Relaxed crystal structures

In6Te7 (P21/m), relaxed in r2SCAN+rVV10:
{"group": "P2_1/m", "cell": {"a": 10.008, "b": 4.382, "c": 18.747, "beta": 99.32}, "sites": [["In", "2e", 0.013, 0.25, 0.1046], ["In", "2e", 0.0642, 0.25, 0.6266], ["In", "2e", 0.3294, 0.25, 0.9647], ["In", "2e", 0.4668, 0.25, 0.7689], ["In", "2e", 0.6502, 0.25, 0.4533], ["In", "2e", 0.8217, 0.25, 0.6849], ["Te", "2e", 0.1265, 0.25, 0.8363], ["Te", "2e", 0.16, 0.25, 0.4912], ["Te", "2e", 0.2431, 0.25, 0.227], ["Te", "2e", 0.5228, 0.25, 0.0968], ["Te", "2e", 0.5539, 0.25, 0.5955], ["Te", "2e", 0.7571, 0.25, 0.3161], ["Te", "2e", 0.8288, 0.25, 0.9667]]}

Ga6Se7 (P21/m), relaxed in r2SCAN+rVV10:
{"group": "P2_1/m", "cell": {"a": 9.007, "b": 3.773, "c": 17.694, "beta": 101.28}, "sites": [["Ga", "2e", -0.0172, 0.25, 0.0772], ["Ga", "2e", 0.097, 0.25, 0.6341], ["Ga", "2e", 0.3812, 0.25, 0.941], ["Ga", "2e", 0.5601, 0.25, 0.7533], ["Ga", "2e", 0.6382, 0.25, 0.435], ["Ga", "2e", 0.8422, 0.25, 0.6678], ["Se", "2e", 0.1455, 0.25, 0.8586], ["Se", "2e", 0.1807, 0.25, 0.5092], ["Se", "2e", 0.1908, 0.25, 0.2461], ["Se", "2e", 0.4652, 0.25, 0.0836], ["Se", "2e", 0.5669, 0.25, 0.5916], ["Se", "2e", 0.7385, 0.25, 0.3087], ["Se", "2e", 0.8382, 0.25, 0.9427]]}

Ga6S7 (P21/m), relaxed in r2SCAN+rVV10:
{"group": "P2_1/m", "cell": {"a": 8.48, "b": 3.632, "c": 16.142, "beta": 100.85}, "sites": [["Ga", "2e", 0.0173, 0.25, 0.0995], ["Ga", "2e", 0.0882, 0.25, 0.6353], ["Ga", "2e", 0.3346, 0.25, 0.9654], ["Ga", "2e", 0.4985, 0.25, 0.7765], ["Ga", "2e", 0.6431, 0.25, 0.4497], ["Ga", "2e", 0.8272, 0.25, 0.6809], ["S", "2e", 0.1246, 0.25, 0.8518], ["S", "2e", 0.1717, 0.25, 0.5056], ["S", "2e", 0.2187, 0.25, 0.2337], ["S", "2e", 0.526, 0.25, 0.0897], ["S", "2e", 0.5666, 0.25, 0.5907], ["S", "2e", 0.7404, 0.25, 0.3145], ["S", "2e", 0.8302, 0.25, 0.9637]]}
